Relaxed surfaces of CdSb2O6 (P-31m)

Miller indices refer to the conventional cell with roughly a = 5.2 Å, c = 4.8 Å. A slab's termination, or an adsorbate's site, needn't be the most stable one. Unless it was free, the lattice is the bulk crystal's, which may come from another functional.

A (0001) slab (6 Cd, 36 O and 12 Sb atoms), relaxed in r2SCAN+rVV10:
54
Lattice="5.253 0 0 0 9.0984 0 0 0 28.713" pbc="T T F"
Cd 0.023 0 7.933
O 2.078 0 8.382
O 4.227 1.754 8.416
O 1.597 2.771 8.439
O 1.597 6.327 8.439
O 4.227 7.344 8.416
O 4.572 4.549 8.499
Sb 0.01 3.071 9.537
Sb 0.01 6.027 9.537
Sb 2.608 1.556 9.564
Sb 2.608 7.542 9.564
O 3.364 0 10.564
O 0.906 1.593 10.604
O 0.906 7.506 10.604
O 3.601 2.872 10.651
O 0.746 4.549 10.674
O 3.601 6.226 10.651
Cd 5.234 0 11.995
Cd 2.646 4.549 11.952
O 1.93 0 13.275
O 4.289 1.663 13.281
O 1.666 2.88 13.272
O 4.546 4.549 13.276
O 1.666 6.218 13.272
O 4.289 7.435 13.281
Sb 2.624 1.516 14.361
Sb 0.002 3.033 14.352
Sb 0.002 6.066 14.352
Sb 2.624 7.582 14.361
O 3.333 0 15.437
O 0.96 1.669 15.441
O 3.59 2.886 15.432
O 0.696 4.549 15.438
O 3.59 6.213 15.432
O 0.96 7.429 15.441
Cd 2.646 4.549 16.718
Cd 5.234 0 16.761
O 1.881 0 18.039
O 4.279 1.677 18.062
O 1.721 2.956 18.109
O 4.515 4.549 18.149
O 1.721 6.142 18.109
O 4.279 7.421 18.062
Sb 0.019 2.993 19.149
Sb 0.019 6.106 19.149
Sb 2.617 1.478 19.176
Sb 2.617 7.62 19.176
O 3.307 0 20.214
O 1.03 1.778 20.274
O 3.652 2.795 20.297
O 0.548 4.549 20.331
O 3.652 6.303 20.297
O 1.03 7.32 20.274
Cd 2.603 4.549 20.78

A (0001) slab (10 Cd, 60 O and 20 Sb atoms), relaxed in r2SCAN+rVV10 with the first 32 atoms held:
90
Lattice="5.253 0 0 0 9.0984 0 0 0 38.2683" pbc="T T F"
O 3.332 0 15.435
O 0.96 1.664 15.435
O 3.587 2.886 15.435
O 0.706 4.549 15.435
O 3.587 6.213 15.435
O 0.96 7.435 15.435
Cd 0 0 16.745
Cd 2.626 4.549 16.745
O 1.921 0 18.056
O 4.293 1.664 18.056
O 1.666 2.886 18.056
O 4.547 4.549 18.056
O 1.666 6.213 18.056
O 4.293 7.435 18.056
Sb 2.626 1.516 19.134
Sb 0 3.033 19.134
Sb 0 6.066 19.134
Sb 2.626 7.582 19.134
O 3.332 0 20.213
O 0.96 1.664 20.213
O 3.587 2.886 20.213
O 0.706 4.549 20.213
O 3.587 6.213 20.213
O 0.96 7.435 20.213
Cd 0 0 21.523
Cd 2.626 4.549 21.523
O 1.921 0 22.833
O 4.293 1.664 22.833
O 1.666 2.886 22.833
O 4.547 4.549 22.833
O 1.666 6.213 22.833
O 4.293 7.435 22.833
Cd 0.024 0 7.935
O 2.079 0 8.383
O 4.227 1.755 8.417
O 1.597 2.771 8.44
O 1.597 6.327 8.44
O 4.227 7.344 8.417
O 4.573 4.549 8.5
Sb 0.01 3.071 9.539
Sb 0.01 6.027 9.539
Sb 2.608 1.556 9.566
Sb 2.608 7.542 9.566
O 3.365 0 10.565
O 0.906 1.593 10.605
O 0.906 7.506 10.605
O 3.6 2.873 10.652
O 0.746 4.549 10.675
O 3.6 6.226 10.652
Cd 5.235 0 11.995
Cd 2.644 4.549 11.954
O 1.933 0 13.27
O 4.29 1.665 13.28
O 1.664 2.88 13.272
O 4.545 4.549 13.28
O 1.664 6.218 13.272
O 4.29 7.433 13.28
Sb 2.626 1.517 14.357
Sb 0.001 3.033 14.355
Sb 0.001 6.065 14.355
Sb 2.626 7.581 14.357
Sb 2.626 1.516 23.913
Sb 0.001 3.032 23.911
Sb 0.001 6.066 23.911
Sb 2.626 7.583 23.913
O 3.335 0 24.988
O 0.963 1.669 24.996
O 3.589 2.884 24.988
O 0.694 4.549 24.998
O 3.589 6.214 24.988
O 0.963 7.429 24.996
Cd 5.235 0 26.314
Cd 2.644 4.549 26.273
O 1.881 0 27.593
O 4.279 1.676 27.617
O 4.279 7.422 27.617
O 1.721 2.957 27.663
O 4.514 4.549 27.703
O 1.721 6.142 27.663
Sb 2.617 1.478 28.73
Sb 0.019 2.993 28.703
Sb 0.019 6.106 28.703
Sb 2.617 7.621 28.73
O 3.307 0 29.768
O 1.03 1.778 29.829
O 1.03 7.32 29.829
O 3.652 2.795 29.851
O 0.548 4.549 29.885
O 3.652 6.304 29.851
Cd 2.603 4.549 30.333
